Relaxed structures: Pmc21 InGaN2(010) [wurtzite (10-10)] on Pmc21 AlInN2(010) [wurtzite (10-10)]

1 cell of InGaN2(010) on 1 of AlInN2(010), with [100] along [100]; the film is strained by −1.5% and −1.6% in the plane and +1.2% along its normal. The learned potential PET-MAD placed the film on the substrate, for up to three pairs of terminations. DFT then relaxed up to 6 Å on each side of the interface, with the rest of the substrate held and the rest of the film rigid, and the same atoms of each slab alone.

The strained slab of Pmc21 InGaN2(010) [wurtzite (10-10)] alone (8 Ga, 8 In and 16 N atoms), relaxed in r2SCAN+rVV10:
32
Lattice="3.288 0 0 0 5.3682 0 0 0 35.84" pbc="T T F"
N 0.006 3.156 7.143
In 0.006 5.197 7.309
Ga 1.65 2.675 8.016
N 1.65 0.753 8.222
N 1.65 3.426 9.867
Ga 1.65 5.341 10.03
N 0.006 0.534 10.929
In 0.006 2.692 10.971
In 0.006 5.366 13.015
N 0.005 3.208 13.076
Ga 1.649 2.676 14.016
N 1.65 0.748 14.126
N 1.649 3.432 15.794
Ga 1.65 5.36 15.904
N 0.006 0.524 16.846
In 0.005 2.682 16.906
In 0.006 5.366 18.937
N 0.005 3.208 18.997
Ga 1.649 2.676 19.938
N 1.65 0.748 20.047
N 1.649 3.432 21.715
Ga 1.65 5.36 21.826
N 0.006 0.524 22.767
In 0.005 2.682 22.827
In 0.01 0.011 24.868
N 0.008 3.22 24.908
Ga 1.652 2.661 25.796
N 1.654 0.747 25.977
N 1.652 3.441 27.608
Ga 1.655 5.359 27.826
In 0.008 2.497 28.493
N 0.011 0.47 28.713

The interface (8 Al, 8 Ga, 16 In and 32 N atoms), relaxed in r2SCAN+rVV10:
64
Lattice="3.288 0 0 0 5.3682 0 0 0 60.48" pbc="T T F"
N 3.288 3.134 7.876
In 3.286 5.17 8.034
Al 1.645 2.661 8.659
N 1.642 0.783 8.898
N 1.643 3.475 10.424
Al 1.644 5.346 10.639
N 3.287 0.509 11.454
In 3.287 2.694 11.518
In 0 5.364 13.549
N 0 3.183 13.628
Al 1.644 2.673 14.492
N 1.644 0.796 14.644
N 1.644 3.481 16.188
Al 1.644 5.357 16.341
N 0 0.499 17.204
In 0 2.68 17.284
In 0 5.364 19.311
N 0 3.183 19.391
Al 1.644 2.673 20.254
N 1.644 0.796 20.407
N 1.644 3.481 21.95
Al 1.644 5.357 22.103
N 0 0.499 22.966
In 0 2.68 23.046
In 0.002 0.002 25.081
N 0.003 3.19 25.133
Al 1.647 2.683 25.991
N 1.646 0.806 26.185
N 1.647 3.499 27.668
Al 1.647 5.364 27.892
In 0.003 2.677 28.735
N 0.003 0.503 28.792
N 0.004 3.42 30.716
Ga 0.004 5.338 30.687
N 1.648 0.526 31.625
In 1.648 2.67 31.786
In 1.649 5.365 33.738
N 1.649 3.216 33.854
Ga 0.005 2.671 34.772
N 0.005 0.742 34.86
N 0.005 3.431 36.535
Ga 0.005 5.359 36.645
N 1.649 0.523 37.587
In 1.649 2.681 37.647
N 1.649 3.207 39.739
In 1.65 5.365 39.678
Ga 0.004 2.676 40.679
N 0.006 0.747 40.788
N 0.005 3.431 42.457
Ga 0.005 5.359 42.567
N 1.649 0.523 43.508
In 1.649 2.681 43.569
In 1.65 5.365 45.6
N 1.649 3.207 45.66
Ga 0.004 2.676 46.601
N 0.006 0.747 46.71
N 0.004 3.442 48.374
Ga 0.006 0.004 48.501
N 1.65 0.519 49.437
In 1.648 2.665 49.44
In 1.653 0.021 51.599
N 1.65 3.256 51.584
Ga 0.006 2.503 52.21
N 0.008 0.748 52.619

The strained slab of Pmc21 InGaN2(010) [wurtzite (10-10)] alone (8 Ga, 8 In and 16 N atoms), relaxed in r2SCAN+rVV10:
32
Lattice="3.288 0 0 0 5.3682 0 0 0 35.84" pbc="T T F"
N 0.006 3.426 6.914
Ga 0.006 5.179 7.33
In 1.651 2.697 7.935
N 1.65 0.567 7.964
N 1.65 3.207 10.11
In 1.65 5.35 10.103
Ga 0.006 2.691 11.041
N 0.006 0.76 11.17
N 0.006 3.436 12.833
Ga 0.007 5.364 12.943
N 1.651 0.528 13.884
In 1.65 2.686 13.945
In 1.651 0.002 15.976
N 1.65 3.212 16.036
Ga 0.006 2.681 16.977
N 0.007 0.752 17.086
N 0.006 3.436 18.754
Ga 0.007 5.364 18.864
N 1.651 0.528 19.806
In 1.65 2.686 19.866
In 1.651 0.002 21.897
N 1.65 3.212 21.958
Ga 0.006 2.681 22.898
N 0.007 0.752 23.008
N 0.005 3.447 24.672
Ga 0.008 0.009 24.798
N 1.651 0.524 25.735
In 1.649 2.67 25.737
In 1.654 0.026 27.897
N 1.652 3.261 27.882
Ga 0.007 2.508 28.508
N 0.009 0.753 28.917
